Relaxed surfaces of Cs2Mg2PtTiSb2O12 (P-1)

Miller indices refer to the conventional cell with roughly a = 10.1 Å, b = 10.6 Å, c = 6.1 Å, alpha = 107.0°, beta = 90.5°, gamma = 88.7°. A slab's termination, or an adsorbate's site, needn't be the most stable one. Unless it was free, the lattice is the bulk crystal's, which may come from another functional.

A (11-1) slab (8 Cs, 8 Mg, 48 O, 4 Pt, 8 Sb and 4 Ti atoms), relaxed in r2SCAN with the first 35 atoms held:
80
Lattice="10.5762 0 0 -1.7412 11.6221 0 0 0 27.4515" pbc="T T F"
O 8.777 7.112 11.621
O 7.729 9.778 11.72
O 1.87 0.269 11.869
O 0.533 6.033 11.941
O 1.032 3.013 11.956
O 0.052 8.992 12.012
O 4.844 0.049 12.447
Sb 1.377 10.41 12.414
Cs 7.263 2.643 12.712
O 2.798 9.076 12.847
Sb 0.526 1.309 12.883
Pt -0.012 4.379 13.008
Ti 4.406 10.19 13.008
Sb -0.55 7.449 13.133
O 6.013 11.305 13.169
Cs 3.289 6.115 13.304
O 5.708 8.709 13.569
Sb 7.434 9.971 13.602
O 8.759 11.389 14.004
O 10.02 2.725 14.075
O 9.52 5.746 14.06
O 8.682 8.489 14.147
O 1.082 10.602 14.296
O 1.776 1.646 14.395
O 0.852 7.571 14.447
O 1.325 4.506 14.533
Mg 2.176 9.044 14.935
O 4.005 10.221 14.914
Cs 4.568 1.249 15.169
Mg -0.367 11.466 15.449
O 6.941 9.871 15.525
Ti 0.847 2.947 15.565
O 3.588 7.646 15.605
Pt 5.264 8.758 15.565
Mg 0.32 6.051 15.681
Cs 0.953 8.761 7.943
Cs 2.693 3.371 8.222
O 4.606 0.742 8.923
O 1.041 1.657 9.196
O -0.958 10.128 9.239
O -0.888 7.144 9.299
O 0.287 4.573 9.382
Mg 1.721 0.023 9.878
Mg -0.096 2.792 10.303
Pt 5.276 0.045 10.41
Ti -0.587 5.75 10.377
O 6.929 1.012 10.46
O 1.794 10.546 10.478
Mg 9.202 8.8 10.552
Cs 6.084 7.456 10.813
O 4.756 10.175 11.096
Mg 6.607 11.419 11.169
O 9.236 4.213 11.448
O 9.719 1.194 11.531
Cs 7.549 4.498 16.024
O 6.596 7.263 16.069
Mg 8.359 8.502 16.124
O -1.023 9.993 16.623
O 0.391 1.337 16.703
O -0.295 4.145 16.687
O 9.526 6.984 16.726
O 2.722 0.125 17.043
O 1.803 9.147 17.015
O 2.131 3.139 17.051
O 1.757 5.908 17.218
O 5.013 8.802 17.581
Sb 3.2 7.506 17.668
Ti 6.24 7.229 17.86
Sb 0.339 9.993 17.923
O 4.78 6.183 18.026
Pt 1.725 1.449 18.111
Sb 0.876 4.479 18.183
O 7.796 8.472 18.321
Cs 7.116 11.282 18.268
Sb 9.192 7.089 18.58
O 7.566 6.006 18.65
O -0.08 8.479 19.121
O -0.265 11.428 19.189
O 0.886 2.894 19.287
O -0.241 5.625 19.293

A (02-1) slab (12 Cs, 12 Mg, 72 O, 6 Pt, 12 Sb and 6 Ti atoms), relaxed in r2SCAN with the first 49 atoms held:
120
Lattice="10.1423 0 0 -0.0772 13.6192 0 0 0 30.502" pbc="T T F"
O 0.841 1.913 12.387
Pt 4.969 4.072 12.564
Ti 10.002 10.882 12.564
O 9.097 6.231 12.741
O 4.094 5.82 13.119
O 0.858 12.585 13.116
O 3.256 3.228 13.21
O 8.448 3.443 13.271
Sb -0.038 7.88 13.305
O 9.091 0.558 13.58
Sb 7.685 5.172 13.635
O 0.9 9.611 13.638
Mg 2.179 5.008 13.741
Cs 6.594 9.685 13.704
Mg 9.964 2.383 14.132
O 6.634 6.791 14.122
O 1.387 6.839 14.208
O 9.013 11.224 14.207
O 5.858 4.334 14.384
Cs 6.61 1.356 14.546
Ti 4.918 6.109 14.84
O 8.989 8.273 14.81
Pt 9.951 12.918 14.84
O 0.848 3.944 14.87
Cs 3.226 10.862 15.134
O 3.978 7.883 15.296
O 0.824 0.993 15.472
O 8.45 5.378 15.471
Mg 10.015 9.834 15.547
O 3.203 5.426 15.558
Mg 7.658 7.209 15.938
Cs 3.243 2.532 15.975
O 8.937 2.606 16.041
Sb 2.151 7.045 16.044
O 0.745 11.659 16.099
Sb 9.874 4.338 16.375
O 1.388 8.775 16.409
O 6.58 8.989 16.47
O 5.743 6.397 16.56
O 8.901 13.251 16.563
O 0.739 5.986 16.938
Ti 9.977 1.335 17.115
Pt 4.867 8.145 17.115
O 8.995 10.304 17.292
O 0.833 3.038 17.667
O 3.992 9.893 17.67
O 3.154 7.3 17.761
O 8.346 7.515 17.822
Sb 10.002 11.952 17.856
Cs 7.644 10.654 6.926
O 9.939 4.505 7.446
O 9.116 1.659 8.284
Cs 7.175 5.716 8.602
O 3.951 1.43 8.684
O 8.157 12.747 8.681
Sb 9.866 3.324 8.832
O 9.195 9.942 8.93
Sb 7.647 0.77 9.382
Mg 2.199 0.981 9.388
O 6.704 2.485 9.353
O 9.453 7.124 9.55
O 1.416 2.769 9.608
Mg 9.6 11.728 9.734
O 5.949 0.149 10.147
Ti 4.934 1.784 10.118
O 0.747 13.415 10.184
O 9.022 4.164 10.305
Pt 9.936 8.79 10.323
Cs 3.416 6.726 10.549
O 4.038 3.76 10.751
O 0.754 10.594 10.916
O 8.587 1.32 10.996
Mg 10.044 5.771 11.035
O 3.191 1.271 11.101
Cs 3.369 11.993 11.299
Mg 7.621 3.122 11.427
Sb 2.294 2.978 11.517
O 0.845 7.562 11.587
O 8.897 12.196 11.555
O 1.477 4.71 11.763
Sb 10.013 0.238 11.854
O 6.674 4.932 11.904
O 5.807 2.352 11.956
O 9.009 9.177 12.047
O 0.897 0.043 18.126
O 9.001 4.667 18.115
Sb 7.579 9.243 18.181
Mg 2.097 9.098 18.277
Mg 9.853 6.495 18.528
Cs 6.522 0.281 18.661
O 6.572 10.863 18.694
O 9.035 1.707 18.81
O 1.254 10.886 18.819
O 5.757 8.398 18.938
Cs 6.465 5.266 19.114
O 0.839 7.951 19.329
Pt 9.983 3.37 19.426
Ti 4.765 10.103 19.372
O 8.917 12.402 19.387
O 3.838 11.923 19.851
Mg 0.122 0.422 19.959
O 0.864 5.09 19.992
O 8.44 9.423 20.081
O 3.123 9.53 20.152
O 8.771 6.716 20.359
Mg 7.661 11.246 20.445
O 0.796 2.146 20.645
Sb 1.979 11.171 20.692
Cs 3.244 6.736 20.818
Sb 9.93 8.38 20.829
O 1.083 12.783 21.049
O 8.86 3.921 21.131
O 5.874 10.243 21.088
Ti 9.78 5.448 21.231
Pt 4.97 11.913 21.474
O 0.654 9.941 21.569
O 6.718 12.578 21.595
O 0.313 7.082 22.199
O 3.211 11.503 22.234
Cs 2.082 1.081 22.791

A (2-11) slab (12 Cs, 12 Mg, 72 O, 6 Pt, 12 Sb and 6 Ti atoms), relaxed in r2SCAN with the first 48 atoms held:
120
Lattice="10.5762 0 0 3.411 15.6396 0 0 0 29.1916" pbc="T T F"
Pt 3.447 5.567 12.301
O 3.282 11.944 12.291
Pt 10.44 13.387 12.301
O 7.023 14.831 12.312
O 4.783 7.088 12.473
Cs 11.161 8.517 12.612
O 9.997 15.355 12.64
Mg 13.529 13.951 12.704
O 9.495 0.353 13.139
Sb 4.626 10.748 13.114
O 1.665 1.189 13.219
O 3.376 9.199 13.152
O 6.029 12.06 13.25
Mg 3.115 2.621 13.423
O 4.491 4.27 13.438
O 8.764 13.211 13.4
Cs 10.722 4.94 13.947
O 11.7 13.742 13.863
Sb 8.27 15.078 13.871
O 4.564 1.322 14.047
O 2.902 6.293 14.131
Ti 4.305 7.799 14.202
Ti 11.299 15.618 14.202
O 5.709 9.304 14.272
O 4.047 14.275 14.357
Sb 0.341 0.519 14.532
O 7.487 1.855 14.541
Cs 8.465 10.657 14.456
O 10.423 2.387 15.003
O 4.12 11.327 14.965
Mg 5.496 12.976 14.98
O 2.582 3.537 15.153
O 6.946 14.409 15.184
Sb 3.985 4.849 15.289
O 5.234 6.399 15.251
O 9.692 15.244 15.264
Mg 5.658 1.647 15.699
O 9.19 0.242 15.763
Cs 8.026 7.08 15.791
O 3.827 8.509 15.931
O 1.588 0.767 16.091
Pt 8.747 2.21 16.102
O 5.329 3.653 16.112
Pt 5.164 10.03 16.102
O 6.501 11.551 16.273
O 8.303 4.178 16.441
Cs 12.878 12.979 16.413
Mg 1.259 2.773 16.505
O 3.024 0.096 7.011
Cs 8.487 13.797 8.128
O 11.883 7.642 8.39
Pt 2.675 1.055 8.454
O 3.29 2.761 8.61
O 8.33 11.063 8.88
Mg 11.573 9.385 9.136
O 1.802 4.804 9.28
Sb 2.482 6.56 9.335
O 4.152 7.421 9.321
O 11.202 11.401 9.262
O 3.269 12.537 9.422
O 6.114 15.136 9.634
Cs 9.268 0.52 9.974
Sb 6.674 10.57 10.032
Mg 4.772 13.525 9.98
O 1.528 1.745 10.102
Cs 6.654 6.592 10.133
O 9.96 9.236 10.237
O 6.29 12.436 10.228
Ti 9.578 10.968 10.252
Ti 2.766 3.486 10.429
O 2.388 9.818 10.474
O 4.176 4.67 10.618
Sb 12.634 11.743 10.637
O 9.233 13.07 10.823
Mg 3.779 8.54 11.179
O 12.067 13.629 11.203
O 2.329 6.909 11.252
O 5.253 9.899 11.431
O 4.264 14.78 11.402
Sb 2.305 0.413 11.477
O 3.595 1.924 11.461
O 7.998 10.772 11.493
Cs 6.367 2.668 11.94
O 10.949 11.471 11.926
Mg 7.377 12.796 11.898
O 2.097 4.032 12.106
O 11.1 4.84 16.836
O 4.405 0.852 16.982
O 3.345 5.732 17.036
Sb 6.357 15.209 17.027
O 5.05 13.669 17.11
O 7.089 2.034 17.212
O 6.301 8.776 17.163
Mg 4.845 7.137 17.298
O 10.044 2.489 17.674
Sb 6.434 3.843 17.835
O 4.636 10.755 17.9
Ti 6.237 12.321 17.897
O 7.446 13.67 17.923
Ti 9.454 4.225 17.968
O 6.263 5.78 18.003
O 2.36 3.235 18.148
Sb 1.885 5.066 18.166
Cs 12.535 9.275 18.244
Cs 9.966 15.028 18.317
Mg 3.777 1.967 18.465
O 9.349 6.279 18.478
O 2.564 0.383 18.742
O 5.215 3.09 19.043
O 4.389 8.183 19.043
Sb 5.872 9.379 19.002
O 7.989 4.06 19.091
O 1.563 6.604 19.257
O 6.636 11.156 19.351
O 10.968 4.42 19.487
Mg 7.516 6.447 19.477
O 7.168 8.322 19.833
Cs 0.448 1.409 20.16
Pt 10.313 6.142 20.164
O 8.795 6.413 21.099

A (001) slab (8 Cs, 8 Mg, 48 O, 4 Pt, 8 Sb and 4 Ti atoms), relaxed in r2SCAN with the first 32 atoms held:
80
Lattice="10.1423 0 0 0.1268 10.6216 0 0 0 28.1804" pbc="T T F"
O 9.115 2.278 11.947
O 0.975 6.779 11.886
O 5.985 7.396 11.97
Cs 3.328 1.297 12.114
Mg 2.305 8.294 12.216
Sb 7.812 8.47 12.302
O 0.96 3.915 12.552
O 4.22 9.246 12.591
O 9.224 9.782 12.749
Sb 10.001 5.692 12.999
O 0.847 0.881 13.296
O 8.576 7.002 13.425
O 3.329 6.953 13.51
Pt 10.053 2.609 13.725
Ti 5.045 7.92 13.725
O 6.761 8.887 13.94
O 1.514 8.838 14.025
O 9.116 4.338 14.155
Sb 10.231 10.148 14.452
O 0.866 6.058 14.702
O 9.003 1.304 14.899
O 5.87 6.594 14.859
Sb 2.278 7.37 15.149
Mg 7.785 7.546 15.234
Cs 6.635 3.921 15.336
O 0.848 2.94 15.503
O 4.105 8.444 15.481
O 9.115 9.061 15.564
Mg 9.989 4.805 16.004
O 0.9 0.133 16.107
Cs 6.594 0.115 16.205
O 3.281 6.031 16.252
O 1.603 0.11 8.238
Sb 0.034 1.426 8.553
O 1.073 7.966 8.858
O 8.879 3.091 9.19
O 6.109 8.411 9.174
Cs 6.966 5.699 9.291
Sb 2.249 9.317 9.434
Mg 7.869 9.343 9.546
O 9.001 0.204 9.551
O 0.84 4.912 9.695
O 4.083 10.218 9.794
Mg 0.18 6.774 10.117
O 0.918 1.997 10.217
O 3.404 7.881 10.374
Ti 9.999 3.716 10.534
Cs 6.708 2.008 10.596
O 8.63 7.893 10.616
Pt 5.089 8.849 10.764
Cs 3.319 5.081 11.067
O 1.539 9.804 11.139
O 6.819 9.845 11.235
Mg 10.059 0.494 11.416
O 8.97 5.113 11.401
Ti 10.068 1.71 16.489
O 8.436 6.025 16.503
Pt 4.993 7.03 16.598
O 1.516 7.906 16.85
O 6.697 7.98 17.032
O 8.879 3.188 17.115
Cs 3.404 3.359 17.281
Mg 10.082 9.05 17.423
O 5.829 5.514 17.656
O 9.137 0.436 17.873
O 0.82 4.973 17.856
Cs 3.327 10.216 17.946
Mg 2.21 6.426 18.087
Sb 7.772 6.687 18.244
O 0.908 2.247 18.258
O 4.021 7.626 18.304
O 9.135 7.887 18.618
Sb 9.677 3.852 18.75
Ti 4.908 6.264 19.142
O 8.352 5.08 19.301
O 0.838 9.73 19.314
Pt 0.138 0.835 19.373
O 3.441 5.322 19.434
O 6.525 6.904 19.787
O 9.446 2.508 20.121

A (01-1) slab (8 Cs, 8 Mg, 48 O, 4 Pt, 8 Sb and 4 Ti atoms), relaxed in r2SCAN with the first 30 atoms held:
80
Lattice="10.1423 0 0 0.0248 10.5761 0 0 0 28.3537" pbc="T T F"
O 3.329 10.51 12.094
O 1.002 4.537 12.162
Cs 6.696 4.576 12.254
Sb 10.001 9.176 12.363
O 9.091 2.825 12.644
O 4.08 2.264 12.915
O 0.96 7.447 12.971
Sb 2.254 1.186 13.23
Mg 7.76 1.38 13.205
O 5.845 0.379 13.417
O 9.115 5.748 13.37
O 0.866 10.421 13.581
Mg 10.117 3.917 13.981
Cs 3.328 5.023 14.051
O 9.116 8.684 14.075
O 1.49 2.59 14.303
O 6.682 2.758 14.451
Pt 4.969 1.718 14.67
Pt 10.053 7.006 14.67
O 3.256 0.678 14.89
O 8.448 0.845 15.037
O 0.847 5.327 15.265
Cs 6.635 8.989 15.29
Mg 9.989 10.094 15.359
O 9.097 3.59 15.759
O 4.094 3.056 15.923
O 0.848 8.263 15.97
Mg 2.179 2.056 16.135
Sb 7.685 2.25 16.11
O 9.003 6.565 16.369
Cs 8.072 9.247 6.621
O 9.727 7.033 7.976
O 6.609 0.741 8.565
O 3.112 10.024 8.728
Pt 10.042 5.496 8.983
Pt 4.847 0.003 9.069
O 8.727 9.671 9.153
O 0.804 3.749 9.372
Mg 10.015 8.288 9.587
O 9.126 1.846 9.88
Cs 3.463 4.117 9.894
O 3.984 1.414 10.059
O 1.065 6.593 10.071
Sb 7.807 0.444 10.152
Mg 2.227 0.315 10.332
O 9.076 4.826 10.568
O 5.985 10.004 10.588
O 0.988 9.443 10.815
Sb 10.123 3.069 11.049
Cs 3.514 7.865 11.188
O 6.673 1.752 11.308
O 9.116 7.714 11.323
O 1.485 1.82 11.432
Ti 5.074 0.919 11.884
Ti 10.122 6.141 11.931
O 8.556 10.485 11.963
O 5.881 1.191 16.386
O 0.913 0.644 16.547
Sb 10.041 4.903 16.954
O 6.708 3.581 17.2
O 1.28 3.509 17.265
Cs 3.359 9.412 17.276
O 8.988 9.543 17.322
O 8.539 1.614 17.844
Ti 4.944 2.76 17.891
Ti 10.092 7.956 17.914
O 0.976 6.227 17.965
Sb 10.095 0.386 18.143
O 3.175 1.675 18.138
Cs 6.564 6.356 18.517
O 3.826 4.061 18.645
O 9.037 4.512 18.609
O 0.92 9.36 18.783
Mg 7.72 3.047 18.872
Sb 2.111 3.089 18.978
O 5.944 2.367 19.289
O 9.216 7.287 19.311
O 0.679 1.665 19.41
Mg 0.164 5.643 19.684
O 1.42 4.25 20.276

A (1-21) slab (12 Cs, 12 Mg, 72 O, 6 Pt, 12 Sb and 6 Ti atoms), relaxed in r2SCAN with the first 42 atoms held:
120
Lattice="11.9266 0 0 -4.7166 12.7766 0 0 0 28.4818" pbc="T T F"
O 8.732 3.304 12.041
O 5.917 0.285 12.315
O 2.926 0.16 12.362
O 9.005 0.323 12.42
Mg 1.19 1.423 12.413
Pt 4.356 1.577 12.471
Mg 7.522 1.732 12.528
O -0.293 2.832 12.521
Pt 7.961 7.966 12.471
O 2.795 2.87 12.626
O 5.785 2.995 12.579
O 7.19 12.627 12.9
Mg 8.799 4.987 13.136
O 5.436 10.566 13.132
O 7.947 9.761 13.434
O 6.288 7.709 13.619
Sb 5.523 12.437 13.822
O 8.715 6.896 13.999
Cs -0.44 7.054 14.125
Cs 3.4 7.197 14.186
O 7.097 4.866 14.316
O 4.336 1.844 14.495
O 1.234 1.879 14.49
O 7.29 1.968 14.53
Sb -0.407 3.005 14.511
Ti 2.748 3.155 14.533
O 10.134 4.341 14.537
Ti 6.353 9.543 14.533
Sb 5.904 3.305 14.556
O 4.263 4.431 14.577
O 1.161 4.466 14.571
O 10.327 1.444 14.75
Cs -2.619 11.889 14.881
Cs 1.22 12.032 14.942
O 3.992 12.19 15.067
Sb 7.184 6.649 15.245
O 6.419 11.377 15.448
O 4.76 9.325 15.633
Mg 8.624 1.323 15.931
O 7.271 8.521 15.935
O 5.517 6.459 16.166
O 2.702 3.44 16.441
O -0.102 6.045 7.199
Cs 7.788 2.198 7.71
O 1.206 10.042 7.758
Mg -0.449 11.13 8.332
Pt -0.768 5.012 8.443
O 7.198 9.821 8.363
Pt 2.582 10.967 8.543
O 4.218 12.236 8.53
O 1.279 12.544 8.534
O -1.797 12.551 8.495
O 3.879 9.496 8.601
O -1.632 9.563 8.708
Mg 5.491 10.566 8.77
Cs 5.62 7.146 9.129
O 8.559 7.32 9.064
O 9.515 4.545 9.49
Sb -3.304 9.299 9.517
Cs 2.8 3.619 9.707
O -0.094 3.819 9.804
Cs 0.601 8.121 9.767
Mg -0.083 0.31 9.885
O 10.296 1.578 10.145
O 7.47 1.253 10.42
O -0.21 11.407 10.446
O 5.887 11.68 10.409
Sb -1.875 12.564 10.38
Ti 1.133 12.765 10.428
Sb 9 0.068 10.461
O 1.443 1.191 10.452
O 4.376 1.289 10.47
Ti 9.171 6.358 10.512
O 2.823 11.406 10.47
O -3.289 11.167 10.55
O 7.18 8.982 10.944
Sb 10.365 3.475 11.097
O -2.323 8.15 11.269
O 7.732 6.136 11.556
O -1.532 5.407 11.748
Mg 7.081 10.807 11.87
O -0.305 3.32 16.487
O 5.842 3.581 16.494
Mg 9.828 4.416 16.523
Pt 1.157 4.71 16.642
Mg 4.276 4.844 16.554
O 8.458 5.969 16.626
Pt 4.714 11.154 16.574
O -0.389 6.085 16.655
O 2.623 6.057 16.908
O 8.582 2.996 17.098
O 6.646 1.026 17.23
Mg 5.551 8.178 17.181
O 9.275 0.1 17.512
O 2.926 10.881 17.508
O 3.639 8.195 17.816
Sb 6.928 2.806 18.078
O 5.462 10.049 18.204
Cs 3.619 1.323 18.31
Ti -0.474 6.226 18.42
Cs -3.601 9.939 18.402
O 10.055 4.964 18.576
Sb 8.417 6.158 18.568
O 1.041 5.066 18.662
Sb 2.55 6.884 18.773
O 6.748 7.132 18.773
Ti 2.534 12.7 18.769
O -2.117 7.446 18.945
O 5.315 3.406 18.954
O 0.761 7.615 18.974
Sb 3.678 9.826 19.007
Cs 10.55 2.031 19.22
O 0.948 12.187 19.228
O 7.495 4.633 19.268
Mg 5.626 5.302 19.425
O 7.624 1.625 19.515
O 3.8 5.795 19.618
O 3.48 11.382 20.073
O 2.945 8.504 20.202
Cs 0.727 10.133 21.111

A (10-2) slab (16 Cs, 16 Mg, 96 O, 8 Pt, 16 Sb and 8 Ti atoms), relaxed in r2SCAN with the first 64 atoms held:
160
Lattice="10.6224 0 0 1.5599 21.0286 0 0 0 29.5219" pbc="T T F"
O 10.648 2.404 12.664
O 11.45 12.872 12.834
Ti 9.661 4.101 12.931
O 5.607 8.304 12.923
O 3.947 10.363 12.889
Pt 10.441 14.615 12.931
O 4.652 20.926 12.938
O 9.432 16.358 13.027
O 6.313 18.867 12.973
O 8.673 5.797 13.197
O 3.506 18.618 13.529
Mg 9.319 1.046 13.619
Sb 10.122 11.587 13.612
O 1.788 20.722 13.572
O 2.572 8.172 13.659
Sb 7.371 9.259 13.665
O 0.829 10.122 13.654
Mg 8.165 19.712 13.738
O 8.345 2.979 13.787
O 9.027 13.422 13.796
Cs 6.704 16.109 13.819
Cs 5.681 2.081 14.024
O 11.329 17.919 14.068
O 10.536 7.42 14.202
Pt 4.289 8.972 14.338
Ti 5.069 19.487 14.338
O 8.664 10.524 14.474
O 7.871 0.025 14.608
Cs 2.897 15.864 14.652
Cs 1.874 1.835 14.857
O 10.173 4.523 14.88
O 10.855 14.966 14.889
Mg 1.973 19.261 14.938
O 7.749 7.823 15.022
Sb 1.207 8.686 15.011
O 6.006 9.773 15.016
Sb 9.078 6.357 15.064
Mg 9.881 16.899 15.057
O 8.35 18.252 15.104
O 6.632 20.355 15.146
O 10.527 12.147 15.479
O 9.769 1.587 15.649
Pt 8.76 3.33 15.745
Ti 9.54 13.844 15.745
O 5.486 18.048 15.738
O 3.825 20.106 15.703
O 7.751 5.073 15.842
O 4.631 7.582 15.787
O 2.971 9.64 15.753
O 8.552 15.541 16.012
O 1.825 7.333 16.344
Sb 8.441 0.302 16.426
O 10.729 9.436 16.386
Mg 9.198 10.789 16.433
O 2.451 17.915 16.474
Sb 7.25 19.002 16.479
O 11.33 19.865 16.468
O 7.346 2.137 16.61
Cs 5.023 4.824 16.633
Mg 6.484 8.427 16.552
O 8.224 12.722 16.601
Cs 5.56 11.824 16.838
O 9.648 6.634 16.882
O 10.415 17.164 17.016
Cs 8.164 17.488 8.501
Cs 7.236 7.335 8.587
O 1.772 8.858 8.572
O 1.025 6.1 9.037
O 1.522 16.602 9.043
O 9.544 9.146 9.292
Sb 3.081 10.324 9.305
O 10.045 19.799 9.318
Sb 11.015 7.985 9.563
Mg 11.391 18.337 9.555
O 0.713 3.076 9.668
Pt 10.508 4.924 10.075
O 1.889 13.955 10.119
O 7.292 19.705 10.105
O 6.699 9.433 10.157
Ti 11.481 15.343 10.244
O 9.574 6.629 10.286
Cs 4.055 16.645 10.332
O 4.796 11.443 10.419
O 10.121 17.185 10.518
O 3.769 8.985 10.591
O 1.834 10.965 10.66
O 0.844 0.365 10.778
Sb 10.335 1.926 10.844
Sb 9.058 20.382 10.827
Mg 8.527 9.808 10.878
Mg 11.2 12.448 10.874
O 10.003 14.254 10.883
O 4.301 19.44 10.851
O 9.169 3.642 10.986
Cs 7.338 13.091 11.075
Ti 5.398 9.965 11.271
O 1.605 18.697 11.347
O 8.686 0.868 11.359
O 0.931 8.113 11.384
Cs 3.383 6.268 11.53
Pt 5.999 20.209 11.534
O 9.618 11.352 11.719
O 0.401 5.124 11.945
O 6.152 0.063 12.139
Mg 2.177 9.551 12.102
O 1.268 15.879 12.104
Sb 2.899 20.004 12.153
Mg 9.952 7.174 12.259
Sb 10.747 17.628 12.29
O 9.489 19.182 12.286
O 8.582 8.57 12.369
O 6.795 10.702 12.449
Cs 3.665 12.975 12.407
Ti 3.371 8.214 16.985
Pt 4.173 18.734 17.159
O 8.528 20.274 17.246
O 7.677 9.813 17.328
Cs 1.179 4.622 17.478
O 10.012 14.226 17.623
O 9.209 3.683 17.709
O 7.593 17.571 17.847
Sb 11.702 18.425 17.812
O 5.856 19.606 17.778
Mg 8.116 5.506 17.855
O 4.892 9.173 17.925
Mg 10.716 8.046 17.959
Sb 8.944 16.087 17.962
O 6.743 7.048 18.094
Cs 1.746 11.689 18.07
O 8.885 0.804 18.234
O 3.97 6.771 18.428
O 9.631 11.335 18.401
Ti 7.658 2.558 18.522
Pt 8.593 13.024 18.477
O 4.54 17.403 18.532
O 2.85 19.47 18.524
O 2.121 8.7 18.567
O 7.635 14.728 18.625
O 6.878 4.141 18.709
O 1.794 17.076 19.036
Sb 8.239 10.027 19.142
O 10.63 19.179 19.231
Mg 9.067 20.514 19.195
Sb 5.546 7.971 19.285
O 9.562 8.755 19.422
Mg 6.366 18.391 19.393
O 0.795 6.684 19.458
O 7.427 11.832 19.517
Pt 2.543 7.189 19.697
O 9.583 16.41 19.708
O 7.011 1.468 19.776
Ti 3.255 18.186 19.993
O 6.777 9.156 20.168
O 7.779 19.475 20.19
Mg 10.989 17.554 20.37
Cs 0.038 0.357 20.465
O 4.82 18.752 20.641
O 4.226 7.789 20.677
O 1.998 18.391 21.241
Cs 4.83 0.261 21.467

A (-111) slab (12 Cs, 12 Mg, 72 O, 6 Pt, 12 Sb and 6 Ti atoms), relaxed in r2SCAN with the first 58 atoms held:
120
Lattice="11.7518 0 0 -4.606 12.9311 0 0 0 30.6777" pbc="T T F"
O 1.556 6.365 12.433
Ti 2.327 1.566 12.727
O 4.393 6.692 12.714
O -1.3 6.787 12.746
Sb 2.784 7.885 12.743
Pt 5.9 8.032 12.727
Sb -2.736 8.179 12.712
O 1.348 9.277 12.708
O 4.344 9.355 12.695
O 7.406 9.372 12.74
O 7.455 6.709 12.76
O -1.509 9.699 13.021
Cs 6.588 12.076 13.128
Mg 1.524 4.543 13.427
O 0.116 11.718 13.378
O -2.369 12.75 13.584
O 3.984 1.777 13.916
Cs 10.214 2.846 13.897
O 1.463 2.512 14.214
Sb 0.141 9.889 14.157
O 3.227 4.559 14.492
O 5.972 7.646 14.721
O 2.872 7.706 14.658
O 8.867 7.769 14.654
Mg 4.296 6.27 14.818
Ti 7.443 6.399 14.796
Mg -1.162 6.528 14.774
Pt -0.736 12.865 14.796
O 6.019 5.029 14.937
O 0.262 5.092 14.934
O 8.914 5.152 14.87
O -0.093 8.239 15.1
Sb 2.993 2.909 15.434
O 1.671 10.286 15.377
Cs 4.672 9.952 15.695
O -0.85 11.021 15.676
O 5.503 0.048 16.008
O 3.018 1.08 16.213
Mg 1.61 8.255 16.164
Cs 8.298 0.722 16.464
O 4.643 3.099 16.57
Sb 0.35 4.912 16.849
O 4.434 6.011 16.845
O 7.431 6.089 16.831
O -1.21 3.443 16.897
O 7.48 3.426 16.851
O 1.786 3.521 16.883
Sb 5.87 4.619 16.88
Pt 8.986 4.766 16.864
O -1.259 6.106 16.877
Ti 0.807 11.231 16.864
O 1.578 6.433 17.158
Cs -2.078 8.81 17.265
O 3.202 8.452 17.515
Mg 4.61 1.277 17.564
O 0.717 9.484 17.72
Cs -3.057 12.511 18.034
O 2.465 11.442 18.053
Cs 2.336 6.729 8.486
O 0.266 2.383 9.095
Cs 7.582 6.256 9.722
O 0.444 5.044 9.8
Sb 1.69 0.245 10.013
O 2.951 10.557 10.082
O 0.135 7.766 10.227
O -0.067 10.95 10.547
Pt 0.608 3.24 10.636
O 5.722 10.921 10.625
O 5.846 8.316 10.681
Mg 1.2 9.489 10.65
O 2.893 8.163 10.835
O -2.891 8.35 10.818
Ti 4.385 9.763 10.764
Mg 7.417 9.83 10.763
Cs 6.246 0.016 10.888
O -3.155 11.478 10.895
O 3.235 0.688 11.208
Sb -0.005 6.254 11.315
O 0.71 1.334 11.486
O 2.233 3.39 11.857
Mg -1.373 11.45 11.926
O -0.13 4.411 12.143
Cs 5.23 3.965 12.301
Sb 3.251 6.625 18.301
O -0.044 12.157 18.359
O 6.326 1.26 18.678
O 5.925 4.429 18.827
O 0.196 4.529 18.787
O 9.253 1.72 18.874
Mg 1.935 3.315 18.905
O 9.015 4.41 18.877
Pt 2.359 9.603 18.901
O 3.315 1.834 18.957
Ti 10.503 3.286 18.97
O 0.308 1.913 19.1
Mg 7.317 2.995 19.065
O 2.971 4.986 19.219
O 4.823 7.029 19.448
Sb 1.434 12.558 19.65
O 2.25 7.773 19.806
O 4.076 9.738 19.783
Cs 7.627 6.647 20
Mg 4.55 4.842 20.387
O 1.588 10.715 20.386
O 3.234 12.711 20.741
Sb 9.05 1.362 20.769
Sb 3.528 1.702 20.851
O 10.576 2.904 20.873
O 4.837 0.244 21.044
Pt 0.42 1.633 21.019
O 7.74 2.652 21.034
O 1.866 2.951 20.954
Ti 3.861 7.838 20.978
O 10.591 0.335 21.303
O 1.989 0.482 21.315
Mg 3.453 10.823 21.294
O 4.57 3.154 21.379
Cs 0.968 5.574 21.713
O 3.927 6.285 21.766
O 3.859 9.169 22.194
